Relaxed surfaces of IrIn6Ga7Cu14O28 (P-3)

Miller indices refer to the conventional cell with roughly a = 8.2 Å, c = 11.5 Å. A slab's termination, or an adsorbate's site, needn't be the most stable one. Unless it was free, the lattice is the bulk crystal's, which may come from another functional.

A (10-10) slab (28 Cu, 14 Ga, 12 In, 2 Ir and 56 O atoms), relaxed in r2SCAN:
112
Lattice="8.2469 0 0 0 11.5462 0 0 0 28.2998" pbc="T T F"
O 5.124 10.344 6.874
In 3.54 11.541 7.333
Cu 5.096 8.53 7.356
O 1.94 1.206 7.547
O 5.166 6.661 7.541
Cu 2.145 2.994 7.945
O 0.033 10.354 7.958
O 2.063 4.839 8.087
Ga 3.654 5.75 8.126
Cu 8.157 8.57 8.335
In 6.47 11.243 8.276
O 8.119 6.749 8.497
O 4.806 1.049 8.721
Ga 6.448 6.001 8.879
Cu 4.788 2.872 9.109
O 2.986 10.46 9.107
In 1.159 0.063 9.247
O 4.833 4.736 9.229
Cu 3.02 8.645 9.4
O 2.947 6.809 9.539
O 7.586 1.107 9.616
Ga 1.131 5.778 9.623
Cu 7.55 2.934 9.876
O 7.623 4.775 10.024
O 5.803 10.436 10.145
Ir 4.123 0.018 10.427
Cu 5.762 8.623 10.398
O 5.836 6.784 10.515
O 2.39 1.104 10.743
Cu 2.431 2.941 10.887
Ga 4.106 5.745 10.857
O 2.355 4.788 11.047
O 0.591 10.456 11.084
Cu 0.584 8.605 11.205
O 0.584 6.743 11.344
In 7.066 0.031 11.459
Ga 7.089 5.761 11.709
O 5.233 1.087 11.802
Cu 5.225 2.924 11.906
O 5.296 4.767 12.078
O 3.572 10.491 12.099
Cu 3.576 8.635 12.193
O 3.533 6.78 12.404
In 1.764 0.008 12.513
Ga 1.755 5.785 12.665
O 8.22 1.124 12.916
Cu 8.234 2.951 12.964
O 8.24 4.789 12.992
O 6.498 10.44 13.249
O 6.486 6.752 13.328
Cu 6.489 8.602 13.272
In 4.704 0.01 13.615
Ga 4.714 5.768 13.691
O 2.904 1.111 13.997
Cu 2.932 2.949 13.993
O 2.941 4.796 13.994
O 1.182 6.751 14.306
Cu 1.192 8.597 14.306
O 1.219 10.435 14.303
Ga 7.656 5.778 14.609
In 7.666 11.536 14.685
Cu 5.881 2.944 15.028
O 5.885 4.794 14.971
O 5.872 1.106 15.051
O 4.13 6.757 15.308
Cu 4.136 8.595 15.336
O 4.15 10.422 15.384
Ga 2.368 5.761 15.634
In 2.359 11.538 15.787
O 0.591 4.766 15.896
Cu 0.548 2.911 16.106
O 0.552 1.056 16.201
O 7.074 6.779 16.222
Cu 7.145 8.622 16.394
O 7.137 10.459 16.498
Ga 5.282 5.785 16.591
In 5.305 11.515 16.841
O 3.539 4.803 16.956
Cu 3.54 2.941 17.095
O 3.533 1.091 17.216
O 1.769 6.759 17.253
Ga 0.018 5.801 17.443
Cu 1.692 8.605 17.413
O 1.733 10.442 17.557
O 6.535 4.762 17.784
Cu 6.608 2.923 17.902
Ir 0.001 11.528 17.873
O 6.568 1.11 18.154
O 4.747 6.771 18.276
Cu 4.82 8.613 18.423
Ga 2.993 5.768 18.677
O 4.784 10.439 18.684
O 1.177 4.737 18.761
Cu 1.103 2.901 18.899
O 7.537 6.81 19.071
In 2.965 11.483 19.053
O 1.138 1.086 19.192
Cu 7.582 8.674 19.191
Ga 5.923 5.545 19.421
O 7.564 10.497 19.579
O 4.252 4.797 19.803
In 5.9 0.303 20.024
Cu 4.213 2.976 19.964
Ga 0.47 5.796 20.173
O 2.061 6.708 20.213
O 4.09 1.193 20.342
Cu 1.979 8.552 20.354
O 7.204 4.885 20.759
O 2.183 10.34 20.753
Cu 7.274 3.016 20.944
In 0.584 0.005 20.967
O 7.246 1.202 21.426

A (11-20) slab (42 Cu, 21 Ga, 18 In, 3 Ir and 84 O atoms), relaxed in r2SCAN with the first 58 atoms held:
168
Lattice="11.5462 0 0 0 14.284 0 0 0 27.3101" pbc="T T F"
O 10.419 5.84 11.345
Cu 8.577 5.855 11.356
In -0.001 4.099 11.891
Ga 5.772 4.084 11.879
Cu 8.577 8.748 11.909
O 6.733 8.838 11.879
O 10.419 8.765 11.901
O 1.145 13.613 11.893
Cu 2.982 13.607 11.869
O 4.822 13.604 11.875
O 1.146 2.381 12.468
Cu 2.98 2.381 12.468
O 4.818 2.381 12.468
Ir 0 7.142 12.468
Ga 5.773 7.142 12.468
O 6.728 11.903 12.468
Cu 8.566 11.903 12.468
O 10.4 11.903 12.468
O 10.401 0.671 13.042
O 1.127 5.519 13.034
Cu 2.969 5.536 13.027
In 0.001 10.185 13.044
O 6.724 0.68 13.06
Cu 8.565 0.677 13.066
O 4.813 5.447 13.056
Ga 5.775 10.2 13.056
O 6.724 3.744 13.644
Cu 8.565 3.751 13.643
O 1.127 8.444 13.59
Cu 2.969 8.429 13.579
O 4.813 8.499 13.642
Ga 5.775 13.264 13.648
O 10.401 3.733 13.661
In 0.001 13.262 13.668
Cu 8.577 6.823 14.138
In -0.001 2.02 14.244
Ga 5.772 2.038 14.237
O 6.733 6.804 14.23
O 10.419 6.821 14.156
O 1.145 11.546 14.236
Cu 2.982 11.57 14.242
O 4.822 11.566 14.237
O 4.813 0.338 14.828
In 0.001 5.122 14.815
Ga 5.775 5.104 14.822
O 6.724 9.86 14.822
Cu 8.565 9.856 14.817
O 10.401 9.88 14.823
O 1.127 0.321 14.902
Cu 2.969 0.319 14.921
O 1.145 3.409 15.397
Cu 2.982 3.391 15.415
O 4.822 3.398 15.415
In -0.001 8.164 15.391
Ga 5.772 8.162 15.41
O 6.733 12.927 15.417
Cu 8.577 12.997 15.48
O 10.419 12.982 15.469
O 10.363 12.91 7.077
Cu 8.531 12.893 7.441
O 6.648 12.898 7.48
O 10.34 1.571 7.574
In 11.499 11.239 7.606
Cu 8.531 1.607 7.879
O 6.684 1.683 8.006
O 10.324 4.773 8.115
O 1.165 9.685 8.138
Ga 5.739 11.452 8.237
Ir 11.396 14.271 8.166
Cu 8.512 4.73 8.425
Cu 2.964 9.933 8.375
O 4.813 9.881 8.445
Ga 5.958 0.056 8.637
O 6.67 4.706 8.568
In 11.291 3.062 8.705
O 10.347 7.832 8.805
O 1.06 12.693 8.759
Ga 5.946 3.045 9.145
O 6.706 7.732 9.147
Cu 8.543 7.735 9.106
Cu 2.879 12.754 9.074
O 1.016 1.369 9.228
O 4.732 12.782 9.181
In 11.291 6.104 9.386
O 10.423 10.881 9.431
Cu 2.881 1.319 9.519
O 4.754 1.377 9.636
Cu 8.615 10.981 9.635
Ga 5.957 6.084 9.684
O 6.787 10.945 9.739
O 1.039 4.416 9.889
In 0.011 9.106 9.92
O 10.535 13.955 9.921
Cu 8.674 13.987 10.006
Cu 2.886 4.389 10.149
Ga 5.75 9.117 10.095
O 4.754 4.38 10.185
O 6.832 13.97 10.298
In 0.053 12.211 10.642
O 10.435 2.729 10.664
O 1.055 7.383 10.683
O 4.747 7.426 10.737
O 6.776 2.699 10.844
Cu 8.614 2.691 10.786
Cu 2.899 7.369 10.814
Ga 5.753 12.243 10.858
In 0.072 1.045 11.199
O 1.116 10.478 11.214
Cu 2.953 10.497 11.275
O 4.791 10.534 11.344
Ga 5.756 1.03 11.375
O 6.748 5.748 11.4
O 6.778 1.698 15.944
Cu 2.934 6.498 15.901
O 4.772 6.501 15.869
Ga 5.794 11.215 15.913
Cu 8.625 1.631 16.042
O 1.114 6.486 16.028
O 10.471 1.664 16.094
In 11.459 11.228 16.106
Ga 5.811 0.008 16.431
O 4.749 9.549 16.434
Cu 2.909 9.554 16.503
O 6.774 4.826 16.555
Cu 8.614 4.876 16.571
O 1.085 9.54 16.646
O 10.448 4.853 16.72
Ir 0.002 14.278 16.651
Cu 2.911 12.648 17.025
O 4.746 12.578 16.974
O 6.76 7.859 17.115
Ga 5.787 3.133 17.197
Cu 8.627 7.852 17.155
O 1.091 12.636 17.205
In 11.526 3.108 17.341
O 10.473 7.814 17.396
O 4.755 1.311 17.541
Cu 2.92 1.238 17.591
Ga 5.538 6.171 17.6
O 6.755 10.863 17.654
O 1.1 1.303 17.783
Cu 8.62 10.888 17.756
In 0.219 6.122 17.952
O 4.818 4.516 18.142
Ga 5.56 9.206 18.14
O 10.461 10.866 18.071
O 6.811 13.756 18.123
Cu 8.674 13.821 18.129
Cu 2.985 4.482 18.194
O 10.507 13.852 18.421
O 1.185 4.375 18.476
In 0.186 9.171 18.575
O 4.818 7.55 18.71
Ga 5.553 12.199 18.654
O 6.718 2.379 18.844
Cu 8.565 2.325 18.899
Cu 2.976 7.532 18.882
Ga 5.796 0.804 19.047
O 10.363 2.593 19.154
O 1.16 7.472 19.21
In 0.278 12.27 19.156
O 4.835 10.569 19.284
Cu 2.996 10.563 19.457
In 0.011 1.044 19.618
O 1.188 10.554 19.794
O 4.872 13.653 19.803
Cu 2.999 13.752 19.912
O 1.17 13.813 20.337
